Relaxed surfaces of CdSeBaO (P63mc)

Miller indices refer to the conventional cell with roughly a = 4.4 Å, c = 12.6 Å. A slab's termination, or an adsorbate's site, needn't be the most stable one. Unless it was free, the lattice is the bulk crystal's, which may come from another functional.

A (10-10) slab (6 Ba, 6 Cd, 6 O and 6 Se atoms), relaxed in r2SCAN:
24
Lattice="4.3079 0 0 0 12.6727 0 0 0 26.9923" pbc="T T F"
O 0 10.593 8.452
Cd 0 12.612 8.627
Se 2.154 1.384 9.077
Ba 2.154 9.544 9.11
Se 0 7.089 10.356
Ba 0 3.67 10.643
Cd 2.154 0.045 11.495
O 2.154 10.59 11.493
Cd 2.154 6.377 11.746
O 2.154 4.209 11.842
Ba 0 9.826 12.666
Se 0 1.044 12.765
Se 2.154 7.38 14.227
Ba 2.154 3.489 14.327
Cd 0 0.041 15.247
O 0 10.546 15.15
O 0 4.253 15.499
Cd 0 6.381 15.497
Ba 2.154 10.007 16.35
Se 2.154 0.753 16.636
Ba 0 3.208 17.882
Se 0 7.72 17.915
Cd 2.154 6.275 18.366
O 2.154 4.257 18.54

A (10-13) slab (8 Ba, 8 Cd, 8 O and 8 Se atoms), relaxed in r2SCAN with the first 10 atoms held:
32
Lattice="4.3079 0 0 2.154 16.9075 0 0 0 26.9945" pbc="T T F"
Cd 2.154 7.035 12.104
O 4.308 12.66 12.094
Se 2.154 15.831 13.235
O 4.308 2.972 13.493
Ba 4.308 10.493 13.499
Cd 4.308 14.254 13.502
Se 4.308 6.965 13.702
Ba 2.154 1.628 13.965
Cd 4.308 4.565 14.9
O 2.154 10.19 14.891
Se 4.308 12.191 8.145
O 4.308 7.907 8.19
Ba 4.308 15.303 8.266
Ba 2.154 6.894 8.507
Cd 4.308 9.801 9.111
O 2.154 15.234 9.423
Se 2.154 1.486 10.342
O 2.154 5.41 10.688
Ba 2.154 12.826 10.681
Cd 4.308 0.013 10.774
Se 2.154 9.421 10.902
Ba 4.308 4.119 11.173
Se 4.308 13.344 15.964
Ba 2.154 8.074 16.4
Cd 2.154 11.676 16.389
O 2.155 0.291 16.557
Se 2.154 4.505 16.584
Ba 2.154 15.686 16.592
Cd 2.154 2.158 17.358
O 4.308 8.622 17.468
Cd 4.308 10.315 18.635
Se 2.154 11.742 19.024

A (11-23) slab (12 Ba, 12 Cd, 12 O and 12 Se atoms), relaxed in r2SCAN with the first 20 atoms held:
48
Lattice="7.4615 0 0 3.7308 14.2251 0 0 0 27.6352" pbc="T T F"
Se 6.218 11.214 11.557
Ba 2.487 6.827 11.738
Cd 3.731 2.716 12.06
O 7.462 7.446 12.053
Se 1.244 3.612 12.516
Ba 8.705 13.45 12.697
Cd 7.462 9.34 13.019
O 3.731 14.069 13.013
Se 9.949 10.236 13.476
Ba 6.218 5.849 13.657
Cd 7.462 1.738 13.979
O 3.731 6.467 13.972
Se 4.974 2.634 14.435
Ba 4.974 12.472 14.616
Cd 3.731 8.361 14.938
O 7.462 13.091 14.932
Se 6.218 9.257 15.395
Ba 2.487 4.87 15.576
Cd 3.731 0.76 15.897
O 7.462 5.489 15.891
Ba 2.398 8.38 7.958
O 7.726 9.178 8.571
Se 8.699 5.632 8.65
Ba 5.032 1.489 9.045
O 7.262 1.752 9.533
Se 10.04 12.358 9.521
Cd 7.939 10.928 9.613
Ba 6.247 7.564 9.817
Cd 7.53 3.82 10.008
O 3.701 8.456 10.056
Se 4.957 4.533 10.611
Ba 1.214 0.258 10.812
Cd 3.712 10.384 10.93
O 3.765 0.8 11.087
Ba 8.628 11.247 16.35
Se 1.246 1.58 16.456
O 3.563 12.077 16.942
Cd 7.386 7.338 16.975
Se 2.42 8.296 17.305
Cd 10.8 14.074 17.447
Ba 6.301 4.008 17.495
O 4.048 4.734 17.469
Cd 4.124 6.599 18.331
Ba 4.879 10.287 18.306
O 6.918 11.543 18.354
Se 5.048 1.12 18.523
Cd 7.429 13.368 18.81
Se 6.308 7.354 19.364

A (10-11) slab (6 Ba, 6 Cd, 6 O and 6 Se atoms), relaxed in r2SCAN with the first 8 atoms held:
24
Lattice="4.3079 0 0 2.154 13.2104 0 0 0 25.3477" pbc="T T F"
O 2.154 9.071 11.479
Ba 2.154 1.624 11.879
Cd 2.154 11.111 12.079
Ba 4.308 8.054 12.476
Se 2.154 5.295 12.96
O 4.308 1.939 13.268
Se 4.308 11.724 13.556
Cd 4.308 3.979 13.869
O 4.308 9.849 8.35
Ba 4.308 2.877 8.489
Ba 2.154 8.727 8.916
Se 4.308 6.052 9.089
Cd 4.308 11.716 9.107
O 2.154 2.991 9.619
Se 2.154 13.001 9.823
Cd 2.154 5.099 10.35
O 4.308 8.056 14.947
Ba 4.308 0.328 15.594
Cd 4.308 10.116 15.781
Ba 2.154 7.329 16.046
O 2.154 1.256 16.333
Se 4.308 4.7 16.528
Cd 2.154 3.228 16.716
Se 2.154 10.443 17.168

A (21-33) slab (16 Ba, 16 Cd, 16 O and 16 Se atoms), relaxed in r2SCAN with the first 24 atoms held:
64
Lattice="11.3977 0 0 0.8141 13.3601 0 0 0 26.6003" pbc="T T F"
Se 4.071 5.335 11.79
Ba 11.398 1.259 11.916
Cd 6.513 4.232 11.917
O 10.584 8.672 11.913
Se 5.699 11.94 12.013
Ba 1.628 7.864 12.139
O 2.442 1.769 12.581
Cd 10.584 10.689 12.586
Se 11.398 4.888 13.127
Ba 7.327 0.812 13.253
Cd 2.442 3.785 13.255
O 6.513 8.225 13.25
Se 1.628 11.494 13.35
Ba 8.955 7.418 13.476
O 9.769 1.322 13.919
Cd 6.513 10.242 13.923
Se 7.327 4.442 14.465
Ba 3.256 0.366 14.591
Cd 9.769 3.339 14.592
O 2.442 7.779 14.588
Se 8.955 11.047 14.688
Ba 4.885 6.971 14.814
O 5.699 0.876 15.257
Cd 2.442 9.796 15.261
Ba 0.856 2.457 8.035
Ba 2.433 9.077 8.235
O 11.619 9.755 8.413
Se 0.762 6.034 8.692
O 2.951 2.902 8.885
Se 2.61 12.712 9.053
Cd 11.669 11.661 9.204
Ba 8.136 2.397 9.373
Ba 9.772 8.406 9.478
Cd 2.806 4.841 9.647
O 7.48 9.339 9.558
O 10.569 2.665 9.821
Se 8.07 5.566 10.157
Cd 7.551 11.193 10.387
O 3.27 9.094 10.494
Se 9.705 12.643 10.52
Cd 10.59 4.737 10.592
Ba 4.042 1.562 10.697
Ba 5.74 8.171 10.897
O 6.539 2.211 11.124
Cd 3.229 11.128 11.245
Se 3.285 4.135 15.726
O 9.78 7.359 15.871
Se 4.846 10.749 15.895
Ba 11.447 12.987 16.048
Cd 5.687 2.869 16.087
O 1.464 0.689 16.161
Ba 0.809 6.784 16.24
Cd 1.351 2.652 16.649
Cd 9.837 9.376 16.757
O 6.067 7.185 16.867
Se 10.581 3.922 17.148
O 8.726 0.344 17.365
Se 0.921 9.914 17.358
Ba 7.326 12.903 17.361
Cd 6.21 9.17 17.452
Ba 8.096 6.248 17.599
Cd 8.635 2.321 17.914
Se 6.396 3.305 18.542
Se 8.236 9.817 18.78

A (0001) slab (2 Ba, 2 Cd, 2 O and 2 Se atoms), relaxed in r2SCAN with the first 4 atoms held:
8
Lattice="4.3079 0 0 -2.154 3.7308 0 0 0 25.9626" pbc="T T F"
Cd 0 0 10.721
Se 0 2.487 11.726
Ba 2.154 1.244 14.236
O 0 0 14.931
Ba 0 2.487 8.074
O 0 0 8.519
Cd 0 0 17.12
Se 2.154 1.244 17.947

A (11-22) slab (12 Ba, 12 Cd, 12 O and 12 Se atoms), relaxed in r2SCAN with the first 16 atoms held:
48
Lattice="7.4615 0 0 0 13.3849 0 0 0 27.2282" pbc="T T F"
Ba 1.244 1.256 11.979
Ba 2.487 7.949 11.979
O 3.731 1.914 12.202
O 0 8.606 12.202
Cd 3.731 3.927 12.887
Cd 0 10.619 12.887
Se 1.244 4.879 13.21
Se 2.487 11.571 13.21
Ba 4.974 0.563 14.018
Ba 6.218 7.256 14.018
O 0 1.221 14.242
O 3.731 7.913 14.242
Cd 0 3.234 14.926
Cd 3.731 9.926 14.926
Se 4.974 4.186 15.25
Se 6.218 10.878 15.25
Ba 1.283 2.537 7.972
Ba 2.448 9.23 7.972
O 3.469 3.136 8.482
O 0.262 9.828 8.482
Se 1.109 6.184 8.752
Se 2.621 12.877 8.752
Cd 3.352 5.065 9.263
Cd 0.379 11.757 9.263
Ba 4.968 1.895 10.046
O 0.051 2.61 10.049
Ba 6.224 8.588 10.046
O 3.68 9.302 10.049
Cd 0.129 4.637 10.815
Cd 3.602 11.329 10.815
Se 5.05 5.571 11.101
Se 6.142 12.263 11.101
Ba 2.444 6.571 16.093
Ba 1.287 13.263 16.093
O 3.816 0.546 16.262
O 7.376 7.238 16.262
Cd 3.79 2.514 17.134
Cd 7.402 9.206 17.134
Se 1.307 3.586 17.19
Se 2.424 10.278 17.19
O 7.172 0.104 17.884
O 4.021 6.797 17.884
Ba 6.186 5.91 18.194
Ba 5.006 12.602 18.194
Cd 7.04 2.089 18.462
Cd 4.152 8.781 18.462
Se 4.878 2.91 19.454
Se 6.315 9.602 19.454
